Relaxed surfaces of CsTaSeS2 (Cmc21)

Miller indices refer to the conventional cell with roughly a = 7.2 Å, b = 12.7 Å, c = 6.0 Å. A slab's termination, or an adsorbate's site, needn't be the most stable one. Unless it was free, the lattice is the bulk crystal's, which may come from another functional.

A (010) slab (4 Cs, 8 S, 4 Se and 4 Ta atoms), relaxed in r2SCAN+rVV10 with the first 8 atoms held:
20
Lattice="6.0484 0 0 0 7.3871 0 0 0 26.8149" pbc="T T F"
S 4.587 1.995 11.244
S 4.587 5.392 11.244
Cs 1.497 0 12.241
Se 1.412 3.694 12.267
Se 4.436 0 14.548
Cs 4.522 3.694 14.574
S 1.563 1.698 15.571
S 1.563 5.689 15.571
Se 4.421 3.694 8.192
Cs 4.537 0 8.357
S 1.562 1.989 9.206
S 1.562 5.398 9.206
Ta 0.221 3.694 9.907
Ta 3.24 3.694 10.524
Ta 0.216 0 16.29
Ta 3.245 0 16.908
S 4.586 1.705 17.609
S 4.586 5.683 17.609
Cs 1.512 3.694 18.458
Se 1.397 0 18.623

A (110) slab (4 Cs, 8 S, 4 Se and 4 Ta atoms), relaxed in r2SCAN+rVV10 with the first 8 atoms held:
20
Lattice="6.0484 0 0 0 7.3532 0 0 0 27.1328" pbc="T T F"
S 1.563 5.442 11.331
Se 1.412 1.948 11.396
S 4.587 3.685 12.351
Cs 4.522 7.306 12.555
Cs 1.497 3.825 14.578
S 1.563 0.093 14.782
Se 4.436 1.83 15.736
S 4.587 5.69 15.802
Cs 1.504 0.111 8.36
S 1.571 3.73 8.395
Se 4.449 5.453 9.318
S 4.581 1.956 9.425
Ta 0.221 3.962 10.212
Ta 3.251 3.453 10.513
Ta 0.227 0.326 16.62
Ta 3.245 7.17 16.921
S 1.557 1.822 17.707
Se 1.424 5.678 17.814
S 4.595 0.048 18.738
Cs 4.528 3.668 18.773

A (100) slab (6 Cs, 12 S, 6 Se and 6 Ta atoms), relaxed in r2SCAN+rVV10 with the first 10 atoms held:
30
Lattice="6.0484 0 0 0 12.7165 0 0 0 27.1633" pbc="T T F"
S 4.587 5.342 11.884
S 1.563 7.374 11.884
Cs 4.522 2.013 13.582
Se 1.412 4.32 13.582
Ta 3.237 6.055 13.582
Ta 0.213 6.661 13.582
Se 4.436 8.397 13.582
Cs 1.497 10.704 13.582
S 4.587 5.342 15.28
S 1.563 7.374 15.28
S 1.43 0.882 8.211
S 4.454 11.834 8.211
Ta 3.199 0.322 9.804
Se 4.504 2.304 9.801
Se 1.48 10.412 9.801
Ta 0.174 12.395 9.804
Cs 1.447 4.075 10.012
Cs 4.471 8.642 10.012
S 1.419 0.804 11.525
S 4.443 11.913 11.525
S 1.419 0.804 15.638
S 4.443 11.913 15.638
Cs 1.447 4.075 17.151
Cs 4.471 8.642 17.151
Ta 3.199 0.322 17.359
Se 4.504 2.304 17.362
Se 1.48 10.412 17.362
Ta 0.174 12.395 17.359
S 1.43 0.882 18.952
S 4.454 11.834 18.952

A (130) slab (6 Cs, 12 S, 6 Se and 6 Ta atoms), relaxed in r2SCAN+rVV10 with the first 12 atoms held:
30
Lattice="6.0484 0 0 0 12.7753 0 0 0 27.2689" pbc="T T F"
Se 1.412 5.432 11.726
Se 4.436 1.093 11.867
S 1.563 11.886 11.908
Ta 0.213 0.229 13.372
Cs 1.497 8.648 13.542
S 1.563 2.057 13.599
Cs 4.522 4.284 13.727
S 4.587 10.875 13.67
Ta 3.237 12.703 13.897
S 4.587 1.045 15.361
Se 1.412 11.839 15.402
Se 4.436 7.5 15.543
Se 4.465 7.358 8.125
S 1.399 5.495 8.299
S 4.487 4.229 9.835
Ta 3.204 6.062 9.815
Cs 1.416 2.376 9.947
Ta 0.173 6.698 9.943
S 1.459 8.534 9.976
Cs 4.439 10.399 10.168
S 4.413 7.194 11.578
S 1.389 5.738 15.691
Cs 1.415 2.532 17.1
S 4.483 4.398 17.293
Ta 3.197 6.233 17.326
Cs 4.44 10.556 17.322
S 1.463 8.703 17.434
Ta 0.18 6.87 17.454
S 4.423 7.437 18.97
Se 1.441 5.574 19.144
